Relaxed surfaces of Sc5Zr11B30HgBi (P3m1)

Miller indices refer to the conventional cell with roughly a = 3.2 Å, c = 61.0 Å. A slab's termination, or an adsorbate's site, needn't be the most stable one. Unless it was free, the lattice is the bulk crystal's, which may come from another functional.

A (10-12) slab (120 B, 4 Bi, 4 Hg, 20 Sc and 44 Zr atoms), relaxed in r2SCAN with the first 101 atoms held:
192
Lattice="3.1737 0 0 0 61.2345 0 0 0 29.0885" pbc="T T F"
Zr 1.587 4.531 11.712
B 1.587 46.19 11.787
B 0 56.87 11.83
B 0 16.966 11.913
Sc 0 37.294 11.905
Zr 1.587 8.05 12.029
Hg 1.587 28.145 12
B 1.587 49.723 12.106
B 0 60.408 12.149
B 0 20.505 12.232
Zr 0 40.813 12.222
Zr 1.587 11.587 12.348
Bi 1.587 31.222 12.278
B 1.587 53.256 12.424
B 0 2.667 12.464
B 0 24.025 12.549
Zr 0 44.341 12.54
Zr 1.587 15.117 12.666
B 1.587 35.45 12.659
B 1.587 56.788 12.742
B 0 6.205 12.783
Zr 0 47.875 12.859
Zr 1.587 18.648 12.984
B 1.587 38.955 12.975
B 0 9.736 13.101
B 1.587 60.326 13.061
Zr 0 51.405 13.177
Sc 1.587 22.163 13.301
B 1.587 42.493 13.294
B 1.587 2.585 13.376
B 0 13.27 13.419
Zr 0 54.942 13.496
Sc 1.587 25.577 13.609
B 0 35.35 13.57
B 1.587 46.025 13.612
B 1.587 6.123 13.695
B 0 16.802 13.738
Zr 0 58.463 13.813
B 0 38.873 13.887
B 1.587 49.558 13.931
B 1.587 9.654 14.013
Sc 0 0.757 14.131
B 0 20.341 14.057
B 0 42.411 14.206
B 1.587 53.091 14.249
B 1.587 13.188 14.332
Sc 1.587 33.63 14.335
Zr 0 4.284 14.449
B 0 23.852 14.373
B 0 45.943 14.525
Sc 1.587 37.048 14.643
B 1.587 56.624 14.567
B 1.587 16.719 14.65
Hg 0 27.898 14.738
Zr 0 7.803 14.766
B 0 49.476 14.843
B 1.587 60.161 14.886
B 1.587 20.258 14.969
Bi 0 30.976 15.015
Zr 1.587 40.567 14.96
Zr 0 11.341 15.085
B 1.587 2.421 15.201
B 0 53.009 15.161
B 1.587 23.779 15.286
Zr 1.587 44.094 15.278
Zr 0 14.87 15.403
B 0 35.204 15.396
B 1.587 5.958 15.52
B 0 56.541 15.48
Zr 1.587 47.629 15.596
Zr 0 18.401 15.722
B 0 38.708 15.712
B 1.587 9.489 15.838
B 0 60.079 15.799
Zr 1.587 51.158 15.915
Sc 0 21.916 16.039
B 0 42.247 16.031
B 0 2.338 16.114
B 1.587 13.023 16.157
Zr 1.587 54.695 16.233
Sc 0 25.331 16.346
B 1.587 35.104 16.307
B 0 45.779 16.35
B 0 5.876 16.433
B 1.587 16.555 16.475
B 1.587 38.626 16.625
Zr 1.587 58.216 16.551
B 0 49.312 16.668
B 0 9.407 16.751
B 1.587 20.094 16.794
Sc 1.587 0.51 16.869
B 1.587 42.165 16.944
B 0 52.844 16.986
B 0 12.941 17.069
B 1.587 23.606 17.111
Sc 0 33.383 17.072
Zr 1.587 4.037 17.187
B 1.587 45.697 17.262
B 0 56.377 17.305
B 0 16.473 17.388
Sc 0 36.801 17.38
B 0 10.07 7.939
B 1.587 39.395 7.884
B 0 13.691 8.259
B 1.587 10.01 8.438
B 0 39.359 8.353
B 1.587 46.437 8.465
B 0 17.257 8.59
B 1.587 13.647 8.778
B 1.587 50.067 8.793
B 0 20.813 8.946
B 0 46.371 8.974
B 1.587 17.207 9.108
Sc 1.587 37.384 9.172
Zr 0 8.124 9.312
B 0 24.399 9.304
B 0 50.045 9.305
B 1.587 20.761 9.444
B 1.587 57.036 9.421
Zr 1.587 41.077 9.531
Zr 0 11.756 9.595
B 1.587 24.371 9.782
B 1.587 60.672 9.782
Zr 0 15.337 9.937
Zr 1.587 44.546 9.851
B 0 56.972 9.93
B 0 35.82 10.098
Zr 1.587 48.121 10.104
B 1.587 6.497 10.163
B 0 39.185 10.24
B 1.587 9.904 10.338
Zr 0 18.885 10.273
B 0 60.637 10.273
Zr 1.587 51.684 10.493
Sc 0 22.455 10.605
B 0 42.734 10.597
B 1.587 13.488 10.67
B 1.587 35.622 10.837
Zr 1.587 55.148 10.808
B 0 6.315 10.927
B 0 46.253 10.874
B 1.587 17.035 11.002
Sc 0 25.95 10.96
B 1.587 39.122 11.133
Zr 1.587 58.696 11.063
B 0 9.841 11.247
B 0 49.828 11.194
B 1.587 20.6 11.336
Sc 1.587 1.082 11.458
Sc 0 33.891 11.547
B 1.587 42.652 11.474
B 0 13.415 11.576
B 0 53.335 11.553
B 1.587 24.147 11.654
Zr 1.587 7.525 17.494
Hg 1.587 27.65 17.539
B 1.587 49.206 17.555
B 0 59.89 17.609
Zr 1.587 11.104 17.742
B 0 20.007 17.676
Zr 0 40.301 17.658
B 1.587 52.757 17.901
B 0 2.196 17.952
B 0 23.538 17.996
Zr 0 43.858 17.986
Zr 1.587 14.631 18.07
B 1.587 34.97 18.109
Bi 1.587 30.744 18.211
Zr 0 47.388 18.24
B 1.587 56.314 18.195
B 0 5.754 18.303
Zr 1.587 18.167 18.375
B 1.587 59.795 18.488
Zr 0 50.901 18.624
Sc 1.587 21.673 18.669
B 1.587 41.992 18.831
B 1.587 2.105 18.851
B 0 34.799 18.889
Zr 0 54.465 18.943
B 1.587 5.556 19.073
Sc 1.587 25.053 19.082
Zr 0 57.987 19.186
B 0 41.935 19.328
Sc 0 0.209 19.546
B 1.587 52.592 19.778
Zr 0 3.898 19.899
Sc 1.587 33.535 20.053
B 0 52.548 20.284
Hg 0 27.361 20.447
B 1.587 1.941 20.737
B 0 1.89 21.196
Bi 0 31.058 21.285

A (10-11) slab (120 B, 4 Bi, 4 Hg, 20 Sc and 44 Zr atoms), relaxed in r2SCAN with the first 87 atoms held:
192
Lattice="3.1737 0 0 1.5869 61.0492 0 0 0 28.3791" pbc="T T F"
B 1.587 13.846 11.842
Sc 3.174 34.227 11.843
B 1.587 53.624 11.8
B 1.587 17.389 12.001
Sc 3.174 37.655 11.997
B 1.587 57.167 11.96
B 1.587 60.715 12.12
B 1.587 20.939 12.161
Zr 3.174 41.185 12.157
B 3.174 3.17 12.278
B 1.587 24.461 12.32
Zr 3.174 44.723 12.316
B 3.174 6.719 12.437
Hg 1.587 28.519 12.503
Zr 3.174 48.268 12.476
B 3.174 10.261 12.597
Bi 1.587 31.606 12.642
Zr 3.174 51.808 12.635
B 3.174 13.805 12.757
B 1.587 35.847 12.833
Zr 3.174 55.356 12.795
B 3.174 17.348 12.916
B 1.587 39.362 12.991
Zr 3.174 58.888 12.954
Sc 1.587 1.378 13.114
B 3.174 20.897 13.076
B 3.174 24.428 13.236
B 1.587 42.911 13.151
Zr 1.587 4.916 13.273
B 1.587 46.454 13.311
Zr 1.587 8.445 13.432
B 1.587 49.998 13.471
Zr 1.587 11.994 13.592
B 1.587 53.541 13.63
B 3.174 35.788 13.747
Zr 1.587 15.534 13.752
B 1.587 57.084 13.79
Zr 1.587 19.076 13.911
B 3.174 39.321 13.907
B 1.587 60.633 13.95
B 3.174 3.088 14.108
Sc 1.587 22.602 14.07
B 3.174 42.87 14.067
Sc 1.587 26.026 14.225
B 3.174 46.413 14.226
B 3.174 6.636 14.268
B 3.174 10.178 14.428
B 3.174 49.956 14.386
B 3.174 53.5 14.546
B 3.174 13.723 14.587
Sc 1.587 34.103 14.589
B 3.174 17.265 14.747
Sc 1.587 37.531 14.743
B 3.174 57.043 14.705
B 3.174 20.815 14.907
Zr 1.587 41.061 14.902
B 3.174 60.591 14.865
B 1.587 3.047 15.023
B 3.174 24.337 15.066
Zr 1.587 44.599 15.062
B 1.587 6.595 15.183
Hg 3.174 28.395 15.249
Zr 1.587 48.145 15.221
B 1.587 10.137 15.343
Bi 3.174 31.482 15.388
Zr 1.587 51.685 15.381
B 1.587 13.681 15.503
Zr 1.587 55.233 15.541
B 3.174 35.723 15.579
B 1.587 17.224 15.662
B 3.174 39.238 15.737
Zr 1.587 58.764 15.7
B 1.587 20.773 15.822
Sc 3.174 1.254 15.86
B 3.174 42.787 15.897
Zr 3.174 4.792 16.019
B 1.587 24.305 15.981
B 3.174 46.33 16.057
Zr 3.174 8.322 16.178
B 3.174 49.874 16.217
Zr 3.174 11.87 16.338
B 3.174 53.417 16.376
Zr 3.174 15.411 16.498
B 1.587 35.664 16.493
B 3.174 56.961 16.536
Zr 3.174 18.952 16.657
B 1.587 39.197 16.652
B 1.587 39.568 7.889
B 1.587 46.678 8.158
B 3.174 39.551 8.358
B 1.587 53.698 8.471
B 1.587 57.314 8.623
B 3.174 46.661 8.665
B 1.587 60.942 8.842
B 3.174 53.658 8.982
B 3.174 57.29 9.142
B 3.174 10.335 9.271
Sc 1.587 37.615 9.269
B 3.174 60.927 9.332
B 3.174 13.929 9.413
Zr 1.587 41.324 9.453
B 3.174 17.493 9.578
Zr 1.587 44.843 9.603
B 1.587 10.291 9.784
B 3.174 21.049 9.77
Zr 1.587 48.384 9.763
B 1.587 13.91 9.938
Zr 1.587 51.879 9.94
B 3.174 24.646 9.972
Zr 1.587 55.44 10.044
B 1.587 17.468 10.101
Zr 1.587 59.035 10.215
B 1.587 21.021 10.27
B 3.174 36.083 10.269
B 3.174 39.467 10.251
Sc 3.174 1.6 10.436
B 1.587 24.634 10.45
B 3.174 43.039 10.437
Zr 3.174 5.024 10.632
B 3.174 46.578 10.555
Zr 3.174 8.499 10.727
Zr 3.174 12.072 10.845
B 3.174 50.103 10.762
B 3.174 53.629 10.885
Zr 3.174 15.644 11.017
B 1.587 35.922 11.01
B 3.174 57.199 11.045
B 1.587 39.443 11.146
Zr 3.174 19.189 11.19
B 3.174 60.799 11.219
B 1.587 42.994 11.316
B 1.587 3.255 11.41
Sc 3.174 22.761 11.358
B 1.587 46.536 11.461
B 1.587 6.728 11.551
Sc 3.174 26.268 11.561
B 1.587 50.068 11.64
B 1.587 10.263 11.68
B 3.174 60.468 16.679
Sc 3.174 22.463 16.829
B 1.587 42.743 16.812
B 1.587 2.938 16.856
B 1.587 46.294 16.938
B 1.587 6.542 17.04
Sc 3.174 25.918 17.029
B 1.587 49.841 17.134
B 1.587 10.086 17.182
B 1.587 13.611 17.346
Sc 3.174 33.857 17.322
B 1.587 53.412 17.273
B 1.587 56.913 17.432
B 1.587 17.144 17.502
Sc 3.174 37.368 17.5
Zr 3.174 40.916 17.61
B 1.587 60.4 17.563
B 1.587 20.669 17.652
B 3.174 2.88 17.757
B 1.587 24.191 17.825
Zr 3.174 44.48 17.766
B 3.174 6.521 17.944
Zr 3.174 48.025 17.931
B 3.174 10.074 18.073
Hg 1.587 28.259 18.078
Zr 3.174 51.577 18.1
B 3.174 13.573 18.241
Zr 3.174 55.138 18.205
B 1.587 35.547 18.286
B 3.174 17.092 18.397
Zr 3.174 58.619 18.358
Sc 1.587 1.019 18.536
B 3.174 20.628 18.54
Bi 1.587 31.329 18.59
B 3.174 24.166 18.714
B 1.587 42.659 18.707
Zr 1.587 4.676 18.781
Zr 1.587 8.274 18.895
Zr 1.587 11.783 19.009
B 1.587 49.755 19.021
B 3.174 35.393 19.059
Zr 1.587 15.3 19.178
B 3.174 42.63 19.204
Zr 1.587 18.827 19.324
Sc 1.587 22.331 19.463
B 3.174 49.727 19.526
B 3.174 2.755 19.64
Sc 1.587 25.72 19.746
B 3.174 6.472 19.838
B 1.587 2.741 20.126
B 1.587 6.421 20.342
Sc 1.587 34.186 20.284
Hg 3.174 28.108 21.014
Bi 3.174 31.773 21.645

A (10-11) slab (120 B, 4 Bi, 4 Hg, 20 Sc and 44 Zr atoms), relaxed in r2SCAN with the first 100 atoms held:
192
Lattice="3.1737 0 0 1.5869 61.0492 0 0 0 29.1646" pbc="T T F"
B 1.587 13.929 11.798
Zr 1.587 55.48 11.837
B 3.174 35.97 11.874
B 1.587 17.471 11.958
B 3.174 39.486 12.033
Zr 1.587 59.012 11.996
B 1.587 21.021 12.118
Sc 3.174 1.501 12.155
B 3.174 43.035 12.193
Zr 3.174 5.039 12.315
B 1.587 24.552 12.277
B 3.174 46.578 12.352
Zr 3.174 8.569 12.474
B 3.174 50.121 12.512
Zr 3.174 12.118 12.634
B 3.174 53.665 12.672
Zr 3.174 15.658 12.793
B 1.587 35.912 12.789
B 3.174 57.208 12.832
B 1.587 39.445 12.948
Zr 3.174 19.199 12.953
B 3.174 60.756 12.991
B 1.587 3.212 13.149
Sc 3.174 22.725 13.112
B 1.587 42.994 13.108
B 1.587 6.76 13.309
Sc 3.174 26.15 13.266
B 1.587 46.537 13.268
B 1.587 50.08 13.427
B 1.587 10.302 13.469
B 1.587 13.846 13.629
Sc 3.174 34.227 13.63
B 1.587 53.624 13.587
B 1.587 57.167 13.747
B 1.587 17.389 13.788
Sc 3.174 37.655 13.785
B 1.587 20.939 13.948
Zr 3.174 41.185 13.944
B 1.587 60.715 13.907
B 3.174 3.17 14.065
B 1.587 24.461 14.107
Zr 3.174 44.723 14.103
B 3.174 6.719 14.225
Hg 1.587 28.519 14.29
Zr 3.174 48.268 14.263
B 3.174 10.261 14.384
Bi 1.587 31.606 14.429
Zr 3.174 51.808 14.422
B 3.174 13.805 14.544
B 1.587 35.847 14.62
Zr 3.174 55.356 14.582
B 3.174 17.348 14.704
Zr 3.174 58.888 14.741
B 1.587 39.362 14.779
Sc 1.587 1.378 14.901
B 3.174 20.897 14.864
B 1.587 42.911 14.939
B 3.174 24.428 15.023
Zr 1.587 4.916 15.06
B 1.587 46.454 15.098
Zr 1.587 8.445 15.219
B 1.587 49.998 15.258
Zr 1.587 11.994 15.379
B 1.587 53.541 15.418
Zr 1.587 15.534 15.539
B 3.174 35.788 15.535
B 1.587 57.084 15.577
Zr 1.587 19.076 15.699
B 3.174 39.321 15.694
B 1.587 60.633 15.737
B 3.174 3.088 15.895
Sc 1.587 22.602 15.857
B 3.174 42.87 15.854
Sc 1.587 26.026 16.012
B 3.174 46.413 16.013
B 3.174 6.636 16.055
B 3.174 10.178 16.215
B 3.174 49.956 16.173
B 3.174 53.5 16.333
B 3.174 13.723 16.374
Sc 1.587 34.103 16.376
B 3.174 17.265 16.534
Sc 1.587 37.531 16.53
B 3.174 57.043 16.493
B 3.174 20.815 16.694
Zr 1.587 41.061 16.689
B 3.174 60.591 16.652
B 1.587 3.047 16.81
Zr 1.587 44.599 16.849
B 3.174 24.337 16.853
B 1.587 6.595 16.97
Hg 3.174 28.395 17.036
Zr 1.587 48.145 17.009
B 1.587 10.137 17.13
Bi 3.174 31.482 17.175
Zr 1.587 51.685 17.168
B 1.587 13.681 17.29
Zr 1.587 55.233 17.328
B 1.587 17.224 17.449
B 3.174 35.723 17.366
B 3.174 60.984 7.899
B 1.587 10.442 8.307
B 1.587 60.949 8.353
B 1.587 14.041 8.456
B 1.587 17.617 8.626
B 3.174 10.397 8.818
B 1.587 21.186 8.823
B 3.174 14.024 8.981
B 1.587 24.827 9.039
B 3.174 17.591 9.146
B 3.174 21.16 9.321
Zr 3.174 59.02 9.279
Sc 1.587 1.686 9.469
B 3.174 24.809 9.511
B 1.587 36.044 9.517
Zr 1.587 5.134 9.671
B 1.587 39.654 9.652
Zr 1.587 8.601 9.761
Zr 1.587 12.181 9.883
B 3.174 35.999 9.992
B 1.587 46.683 9.955
Zr 1.587 15.761 10.058
B 3.174 39.65 10.141
Zr 1.587 19.319 10.233
B 1.587 57.423 10.178
B 1.587 60.864 10.242
B 1.587 53.734 10.268
Sc 1.587 22.91 10.399
B 3.174 3.367 10.453
B 3.174 46.663 10.462
B 3.174 6.838 10.594
Sc 1.587 26.447 10.64
B 3.174 10.37 10.71
B 3.174 53.708 10.773
B 3.174 13.95 10.882
Sc 1.587 34.234 10.916
B 3.174 17.503 11.046
B 3.174 57.288 10.975
Bi 3.174 31.718 11.122
Sc 1.587 37.789 11.066
B 3.174 60.819 11.145
B 3.174 21.082 11.218
B 1.587 3.315 11.336
Zr 1.587 41.356 11.256
B 3.174 24.648 11.38
Zr 1.587 44.846 11.395
B 1.587 6.81 11.483
Hg 3.174 28.79 11.464
B 1.587 10.343 11.615
Zr 1.587 48.388 11.555
Zr 1.587 51.897 11.721
B 3.174 39.225 17.506
Zr 1.587 58.724 17.472
Sc 3.174 1.164 17.587
B 1.587 20.768 17.579
B 1.587 24.318 17.742
B 3.174 42.785 17.703
Zr 3.174 4.801 17.821
Zr 3.174 8.365 17.928
B 3.174 46.328 17.857
Zr 3.174 11.885 18.043
B 3.174 49.88 18.028
Zr 3.174 15.419 18.215
B 1.587 35.66 18.246
B 3.174 53.459 18.181
Zr 3.174 18.961 18.361
B 1.587 39.161 18.387
B 3.174 56.982 18.4
Sc 3.174 22.48 18.495
B 1.587 42.739 18.609
B 1.587 2.898 18.695
B 1.587 46.292 18.736
Sc 3.174 25.888 18.762
B 1.587 6.578 18.874
B 1.587 49.839 18.935
B 1.587 53.413 19.065
B 3.174 2.883 19.186
Sc 3.174 34.014 19.188
Sc 3.174 37.409 19.152
B 1.587 56.8 19.176
B 3.174 6.532 19.386
Zr 3.174 40.906 19.396
Zr 3.174 44.472 19.563
Zr 3.174 48.028 19.726
Zr 3.174 51.593 19.891
Hg 1.587 28.286 19.957
Zr 3.174 55.176 20.001
Bi 1.587 31.598 20.4
B 1.587 42.642 20.497
B 1.587 49.762 20.819
B 3.174 42.609 20.994
B 3.174 49.748 21.322

A (01-11) slab (120 B, 4 Bi, 4 Hg, 20 Sc and 44 Zr atoms), relaxed in r2SCAN with the first 91 atoms held:
192
Lattice="3.1737 0 0 -1.5869 61.0492 0 0 0 28.6537" pbc="T T F"
B 1.587 7.255 11.8
Sc 0 26.645 11.843
B 1.587 47.031 11.842
B 1.587 3.707 11.96
Sc 0 23.22 11.998
B 1.587 43.489 12.001
B 1.587 0.202 12.118
Zr 0 19.694 12.156
B 1.587 39.939 12.161
Zr 0 16.153 12.316
B 1.587 36.424 12.32
B 0 57.703 12.278
B 0 54.16 12.437
Zr 0 12.612 12.476
Bi 1.587 32.183 12.511
Zr 0 9.064 12.636
Hg 1.587 29.096 12.65
B 0 50.616 12.597
Zr 0 5.534 12.795
B 1.587 25.038 12.833
B 0 47.073 12.757
B 0 43.53 12.916
Sc 0 1.996 12.954
B 1.587 21.516 12.991
B 0 39.981 13.076
Zr 1.587 59.507 13.114
B 1.587 17.966 13.151
B 0 36.448 13.236
B 1.587 14.424 13.311
Zr 1.587 55.975 13.273
Zr 1.587 52.427 13.433
B 1.587 10.879 13.471
B 1.587 7.337 13.63
Zr 1.587 48.887 13.592
B 0 25.088 13.748
B 1.587 3.789 13.79
Zr 1.587 45.342 13.752
B 1.587 0.285 13.948
B 0 21.557 13.907
Zr 1.587 41.803 13.911
B 0 18.008 14.067
Sc 1.587 38.274 14.07
B 0 57.786 14.108
B 0 14.465 14.226
Sc 1.587 34.846 14.225
B 0 54.242 14.268
B 0 10.921 14.386
B 0 50.699 14.428
B 0 7.379 14.546
Sc 1.587 26.769 14.589
B 0 47.155 14.587
B 0 3.83 14.706
Sc 1.587 23.344 14.743
B 0 43.612 14.747
B 0 0.326 14.864
Zr 1.587 19.818 14.902
B 0 40.063 14.907
B 1.587 57.827 15.023
Zr 1.587 16.277 15.062
B 0 36.548 15.065
Zr 1.587 12.736 15.221
B 1.587 54.284 15.183
Bi 0 32.307 15.256
B 1.587 50.74 15.343
Zr 1.587 9.188 15.381
Hg 0 29.22 15.396
Zr 1.587 5.658 15.54
B 1.587 47.197 15.503
B 0 25.162 15.578
Sc 1.587 2.12 15.7
B 0 21.64 15.737
B 1.587 43.654 15.662
B 1.587 40.105 15.822
B 0 18.09 15.897
Zr 0 59.63 15.859
B 1.587 36.571 15.981
Zr 0 56.099 16.018
B 0 14.548 16.057
B 0 11.003 16.217
Zr 0 52.551 16.178
Zr 0 49.011 16.338
B 0 7.461 16.376
B 0 3.913 16.536
B 1.587 25.212 16.493
Zr 0 45.465 16.498
B 0 0.408 16.694
B 1.587 21.681 16.652
Zr 0 41.927 16.657
B 1.587 18.131 16.812
Sc 0 38.397 16.816
B 1.587 57.909 16.854
B 1.587 21.411 7.881
B 1.587 17.758 7.983
B 1.587 14.163 8.135
B 1.587 10.561 8.31
B 0 21.441 8.361
B 0 17.782 8.499
B 0 14.192 8.656
B 1.587 0.141 8.83
B 0 10.563 8.824
B 0 57.573 8.94
B 0 54.006 9.097
B 0 0.171 9.322
Sc 1.587 23.345 9.271
B 0 50.45 9.253
Zr 1.587 19.615 9.412
B 0 46.863 9.432
B 1.587 57.592 9.462
Zr 1.587 16.027 9.573
B 1.587 54.03 9.622
Zr 1.587 12.433 9.724
B 0 39.888 9.781
B 1.587 50.476 9.78
Zr 1.587 8.862 9.926
B 1.587 46.87 9.946
B 0 36.248 9.972
Zr 1.587 5.403 10.154
Sc 1.587 1.98 10.267
B 0 21.466 10.252
B 0 24.825 10.284
B 1.587 39.928 10.265
B 0 17.854 10.4
B 1.587 36.259 10.447
Zr 0 59.421 10.374
Zr 0 55.857 10.542
B 0 14.284 10.557
B 0 10.703 10.715
Zr 0 52.297 10.702
Zr 0 48.729 10.847
B 0 7.182 10.918
B 1.587 24.975 11.03
B 0 3.714 11.089
B 1.587 21.474 11.149
Zr 0 45.184 11.059
B 0 0.21 11.214
Zr 0 41.731 11.222
B 1.587 17.892 11.305
Sc 0 38.146 11.346
B 1.587 57.666 11.366
B 1.587 14.33 11.463
B 1.587 54.117 11.525
B 1.587 10.757 11.619
Sc 0 34.607 11.551
B 1.587 50.568 11.683
B 1.587 14.599 16.957
Sc 0 34.934 17.023
B 1.587 54.37 17.031
B 1.587 11.096 17.106
B 1.587 50.826 17.185
B 1.587 7.544 17.29
Sc 0 26.982 17.286
B 1.587 3.918 17.442
B 1.587 47.299 17.352
Sc 0 23.507 17.506
B 1.587 43.74 17.513
B 1.587 0.389 17.572
Zr 0 19.946 17.559
B 1.587 40.178 17.633
Zr 0 16.405 17.735
B 1.587 36.685 17.812
B 0 57.933 17.755
Zr 0 12.881 17.882
B 0 54.406 17.929
Zr 0 9.372 18.085
B 0 50.876 18.078
B 0 47.365 18.239
Zr 0 5.793 18.298
B 1.587 25.351 18.288
Hg 1.587 29.339 18.299
Sc 0 2.144 18.392
Bi 1.587 32.457 18.374
B 0 43.783 18.418
B 0 40.198 18.516
Zr 1.587 59.735 18.517
B 0 36.707 18.698
Zr 1.587 56.233 18.695
Zr 1.587 52.668 18.859
Zr 1.587 49.162 19.01
B 0 25.524 19.075
B 1.587 7.671 19.185
Zr 1.587 45.601 19.223
B 1.587 3.966 19.332
Sc 1.587 38.537 19.444
Zr 1.587 42.025 19.368
B 0 7.667 19.695
B 0 3.997 19.82
Sc 1.587 35.236 19.862
Sc 1.587 26.784 20.19
B 0 43.857 20.304
B 1.587 43.866 20.802
Hg 0 29.275 21.206
Bi 0 33.049 21.464

A (01-15) slab (120 B, 4 Bi, 4 Hg, 20 Sc and 44 Zr atoms), relaxed in r2SCAN with the first 123 atoms held:
192
Lattice="3.1737 0 0 -1.5869 62.5164 0 0 0 30.4515" pbc="T T F"
B 0 42.991 11.741
B 0 9.537 11.766
Sc 0 0.499 11.924
B 1.587 46.653 11.855
B 0 16.86 11.994
Sc 1.587 37.617 12.013
B 1.587 20.527 12.107
B 1.587 53.976 12.083
B 0 57.638 12.197
Zr 1.587 11.471 12.269
B 1.587 2.411 12.433
Zr 0 48.585 12.358
B 0 6.078 12.545
B 0 39.526 12.522
Sc 0 22.434 12.616
B 1.587 43.193 12.634
Zr 1.587 59.56 12.703
B 0 13.401 12.774
Sc 1.587 34.27 12.767
B 1.587 17.061 12.888
B 1.587 50.516 12.863
B 0 54.178 12.977
Zr 1.587 8.005 13.05
B 1.587 24.37 13.119
Zr 0 45.123 13.139
B 0 61.505 13.204
B 0 2.613 13.326
B 0 36.093 13.295
Zr 0 18.99 13.392
B 1.587 39.727 13.415
Zr 1.587 56.111 13.48
B 0 9.939 13.554
B 1.587 47.055 13.642
B 1.587 13.602 13.667
Zr 1.587 4.558 13.827
B 0 50.717 13.756
B 1.587 20.93 13.894
Zr 0 41.668 13.917
B 0 24.58 14.011
B 0 58.04 13.984
B 1.587 61.707 14.097
Zr 0 15.532 14.172
Bi 0 31.952 14.228
B 1.587 36.277 14.193
B 0 6.48 14.333
Zr 1.587 52.647 14.261
B 1.587 10.141 14.447
B 1.587 43.596 14.422
Sc 1.587 26.382 14.544
B 0 47.257 14.536
Sc 1.587 1.104 14.605
B 1.587 17.464 14.675
Sc 0 38.221 14.694
B 0 21.132 14.788
B 0 54.58 14.764
Hg 0 28.937 14.908
B 1.587 58.242 14.878
Zr 0 12.075 14.951
Zr 1.587 49.19 15.04
B 0 3.015 15.114
B 1.587 6.682 15.227
B 1.587 40.13 15.203
Sc 1.587 23.038 15.298
B 0 43.797 15.316
Sc 0 34.874 15.448
Zr 0 60.164 15.384
B 1.587 14.005 15.455
B 0 51.12 15.544
B 0 17.666 15.569
Zr 0 8.61 15.732
B 1.587 54.782 15.658
B 0 24.974 15.801
Zr 1.587 45.728 15.82
B 1.587 62.11 15.885
B 1.587 3.217 16.008
B 1.587 36.697 15.976
Zr 1.587 19.595 16.074
B 0 40.332 16.097
B 1.587 10.544 16.235
Zr 0 56.716 16.161
B 0 14.206 16.349
B 0 47.66 16.324
B 1.587 51.322 16.438
Zr 0 5.163 16.508
B 0 21.535 16.576
Zr 1.587 42.272 16.598
B 1.587 25.184 16.692
B 1.587 58.645 16.666
B 0 62.311 16.779
Zr 1.587 16.136 16.853
Bi 1.587 32.556 16.91
B 0 36.881 16.874
Zr 0 53.251 16.942
B 1.587 7.085 17.014
B 0 10.745 17.129
B 0 44.2 17.103
Sc 0 26.986 17.226
B 1.587 47.861 17.217
Sc 0 1.708 17.287
B 0 18.068 17.357
Sc 1.587 38.825 17.375
B 1.587 55.185 17.445
B 1.587 21.736 17.469
Zr 1.587 12.679 17.632
Hg 1.587 29.541 17.589
B 0 58.846 17.56
Zr 0 49.794 17.721
B 1.587 3.62 17.795
B 0 7.286 17.908
B 0 40.734 17.884
Sc 0 23.642 17.979
B 1.587 44.402 17.997
B 0 14.609 18.136
Sc 1.587 35.478 18.129
Zr 1.587 60.769 18.065
B 1.587 18.27 18.25
B 0 55.386 18.339
Zr 1.587 9.214 18.413
B 1.587 25.579 18.482
Zr 0 46.332 18.501
B 1.587 0.197 18.566
B 0 3.821 18.689
B 0 37.301 18.658
B 1.587 49.482 7.813
B 0 49.614 8.293
B 0 8.847 8.532
B 1.587 45.898 8.618
Zr 1.587 51.606 8.921
B 1.587 8.939 9.013
B 0 45.989 9.119
B 0 53.326 9.544
Zr 0 10.97 9.599
Zr 1.587 48.004 9.661
B 1.587 12.733 10.202
B 1.587 39.064 10.18
B 0 49.978 10.157
B 1.587 53.62 10.271
Zr 0 7.402 10.409
Zr 1.587 44.507 10.508
B 0 39.19 10.652
Zr 0 55.556 10.816
B 1.587 60.98 10.848
B 1.587 9.348 10.862
B 0 13.041 10.929
B 1.587 35.575 10.935
B 0 46.44 10.96
B 1.587 50.16 11.047
Zr 0 3.955 11.25
Zr 1.587 41.128 11.283
B 0 61.092 11.332
B 0 35.653 11.427
B 1.587 57.32 11.415
Zr 1.587 14.991 11.489
B 0 20.382 11.568
Zr 0 52.051 11.624
B 1.587 5.854 11.674
Zr 0 20.214 18.704
B 1.587 40.896 18.742
Zr 1.587 57.282 18.84
B 1.587 14.924 18.915
Zr 1.587 5.77 19.201
Zr 0 42.842 19.249
B 1.587 22.115 19.268
B 0 0.354 19.423
B 0 25.773 19.365
B 0 59.232 19.413
Zr 0 16.728 19.521
B 1.587 37.483 19.519
B 0 7.741 19.77
Sc 1.587 27.662 19.849
Sc 1.587 2.195 19.94
Bi 0 33.26 19.937
Sc 0 39.418 19.94
B 1.587 44.8 19.853
B 1.587 18.68 20.086
B 0 22.32 20.119
B 1.587 59.566 20.158
B 1.587 7.83 20.281
B 0 44.895 20.348
Hg 0 30.166 20.43
B 0 4.162 20.547
Sc 1.587 24.264 20.673
Zr 0 61.298 20.672
B 0 19.011 20.816
Sc 0 36.232 20.916
B 1.587 4.278 21.023
B 0 26.221 21.111
Zr 1.587 20.744 21.346
B 1.587 26.528 21.857
Sc 0 27.955 22.743
Bi 1.587 34.374 22.885
Hg 1.587 30.57 23.306
